Relaxed structures: MgY2Se4

In MgY2Se4, every Se atom was replaced by S or Te. Each began in the structure of MgY2Se4, and the atoms and the lattice relaxed within its symmetry.

MgY2Se4 (P-6m2), relaxed in PBE (VASP):
{"group": "P-6m2", "cell": {"a": 4.825, "c": 11.298}, "sites": [["Mg", "1f", "2/3", "1/3", 0.5], ["Se", "1c", "1/3", "2/3", 0], ["Se", "1d", "1/3", "2/3", 0.5], ["Se", "2i", "2/3", "1/3", 0.2647], ["Y", "2h", "1/3", "2/3", 0.231]]}

MgY2Se4 (P-6m2), relaxed in LDA (GPAW):
{"group": "P-6m2", "cell": {"a": 4.707, "c": 11.064}, "sites": [["Mg", "1f", "2/3", "1/3", 0.5], ["Se", "1c", "1/3", "2/3", 0], ["Se", "1d", "1/3", "2/3", 0.5], ["Se", "2i", "2/3", "1/3", 0.2636], ["Y", "2h", "1/3", "2/3", 0.2321]]}

MgY2S4 (P-6m2), relaxed in LDA (GPAW):
{"group": "P-6m2", "cell": {"a": 4.494, "c": 10.644}, "sites": [["Mg", "1f", "2/3", "1/3", 0.5], ["S", "1c", "1/3", "2/3", 0], ["S", "1d", "1/3", "2/3", 0.5], ["S", "2i", "2/3", "1/3", 0.2669], ["Y", "2h", "1/3", "2/3", 0.2307]]}

MgY2Te4 (P-6m2), relaxed in LDA (GPAW):
{"group": "P-6m2", "cell": {"a": 5.085, "c": 11.811}, "sites": [["Mg", "1f", "2/3", "1/3", 0.5], ["Te", "1c", "1/3", "2/3", 0], ["Te", "1d", "1/3", "2/3", 0.5], ["Te", "2i", "2/3", "1/3", 0.2583], ["Y", "2h", "1/3", "2/3", 0.2349]]}

MgY2S4 (P-6m2), held on the lattice of MgY2Se4, relaxed in PBE (VASP):
{"group": "P-6m2", "cell": {"a": 4.825, "c": 11.298}, "sites": [["Mg", "1f", "2/3", "1/3", 0.5], ["S", "1c", "1/3", "2/3", 0], ["S", "1d", "1/3", "2/3", 0.5], ["S", "2i", "2/3", "1/3", 0.2695], ["Y", "2h", "1/3", "2/3", 0.2269]]}

MgY2S4 (P-6m2), held on the lattice of MgY2Se4, relaxed in LDA (GPAW):
{"group": "P-6m2", "cell": {"a": 4.707, "c": 11.066}, "sites": [["Mg", "1f", "2/3", "1/3", 0.5], ["S", "1c", "1/3", "2/3", 0], ["S", "1d", "1/3", "2/3", 0.5], ["S", "2i", "2/3", "1/3", 0.2689], ["Y", "2h", "1/3", "2/3", 0.2282]]}
